Relaxed structures: Fm-3m NbN(100) on I4/mmm TiH2(112)

3 cells of NbN(100) on 2 of TiH2(112), with [011] along [11-1]; the film is strained by −1.3% and −3.3% in the plane and +1.1% along its normal. The learned potential PET-MAD placed the film on the substrate, for up to three pairs of terminations. DFT then relaxed up to 6 Å on each side of the interface, with the rest of the substrate held and the rest of the film rigid, and the same atoms of each slab alone.

The interface (28 H, 18 N, 18 Nb and 14 Ti atoms), relaxed in r2SCAN+rVV10:
78
Lattice="3.073 0 0 0 9.0337 0 0 0 35.84" pbc="T T F"
H 2.061 1.082 6.548
H 2.064 3.428 6.549
H 2.061 5.599 6.548
H 2.064 7.945 6.549
Ti 0.531 4.515 6.962
Ti 0.531 9.032 6.962
Ti 2.041 2.256 8.106
Ti 2.041 6.773 8.106
H 0.505 1.2 8.261
H 0.505 3.314 8.261
H 0.505 5.716 8.261
H 0.505 7.83 8.261
Ti 0.46 0 9.714
H 1.995 1.142 9.688
H 1.994 3.369 9.687
Ti 0.46 4.516 9.714
H 1.995 5.659 9.688
H 1.994 7.886 9.687
H 0.37 1.129 11.214
Ti 1.907 2.258 11.214
H 0.37 3.388 11.214
H 0.37 5.646 11.214
Ti 1.907 6.775 11.214
H 0.37 7.904 11.214
H 1.838 1.092 12.712
H 1.838 3.424 12.712
Ti 0.297 4.559 12.734
Ti 0.296 8.991 12.734
H 1.835 5.707 12.836
H 1.835 7.843 12.836
H 0.246 1.16 14.206
Ti 1.778 2.258 14.199
H 0.246 3.355 14.206
H 0.244 5.645 14.415
H 0.244 7.904 14.415
Ti 1.775 6.775 14.476
Ti 0.202 0.207 15.792
H 1.745 1.271 15.8
H 1.745 3.244 15.8
Ti 0.202 4.308 15.791
H 1.747 5.5 16.148
H 1.747 8.049 16.149
Nb 1.737 2.258 17.615
N 0.203 0.709 17.743
N 0.203 3.806 17.742
Nb 1.741 5.271 18.197
Nb 1.741 8.278 18.198
N 0.204 6.774 18.277
N 1.742 2.258 19.86
Nb 0.207 0.725 20.016
Nb 0.207 3.791 20.015
Nb 0.207 6.775 20.354
N 1.743 5.287 20.462
N 1.743 8.263 20.462
N 0.206 0.848 22.181
N 0.206 3.667 22.179
N 0.207 6.774 22.719
Nb 1.743 2.258 22.811
Nb 1.743 5.109 22.777
Nb 1.743 8.44 22.778
Nb 0.211 0.752 24.923
N 1.747 2.257 24.923
Nb 0.211 3.763 24.923
N 1.747 5.269 24.923
Nb 0.211 6.774 24.923
N 1.747 8.28 24.923
N 0.212 0.751 27.1
N 0.212 3.762 27.1
N 0.212 6.773 27.1
Nb 1.747 2.257 27.315
Nb 1.747 5.268 27.315
Nb 1.747 8.279 27.315
Nb 0.217 0.746 29.249
Nb 0.217 3.758 29.249
Nb 0.217 6.769 29.249
N 1.754 2.253 29.546
N 1.754 5.265 29.546
N 1.754 8.276 29.546

The strained slab of Fm-3m NbN(100) alone (18 N and 18 Nb atoms), relaxed in r2SCAN+rVV10:
36
Lattice="3.073 0 0 0 9.0337 0 0 0 25.6" pbc="T T F"
N 0.342 0.782 6.894
N 0.343 3.793 6.894
N 0.343 6.804 6.897
Nb 1.879 2.288 7.259
Nb 1.879 5.298 7.26
Nb 1.879 8.311 7.26
Nb 0.344 0.782 9.21
Nb 0.344 3.794 9.21
Nb 0.344 6.805 9.21
N 1.88 2.288 9.42
N 1.88 5.3 9.421
N 1.88 8.31 9.422
N 0.345 0.783 11.485
N 0.345 3.794 11.485
N 0.345 6.805 11.488
Nb 1.881 2.288 11.824
Nb 1.881 5.298 11.824
Nb 1.881 8.312 11.824
Nb 0.365 0.783 13.926
N 1.901 2.289 13.926
Nb 0.365 3.795 13.926
N 1.901 5.3 13.926
Nb 0.365 6.806 13.926
N 1.901 8.311 13.926
N 0.366 0.782 16.103
N 0.366 3.794 16.103
N 0.366 6.805 16.103
Nb 1.902 2.288 16.318
Nb 1.902 5.299 16.318
Nb 1.902 8.311 16.318
Nb 0.371 0.778 18.252
Nb 0.371 3.789 18.252
Nb 0.371 6.8 18.252
N 1.908 2.285 18.549
N 1.908 5.296 18.549
N 1.908 8.307 18.549
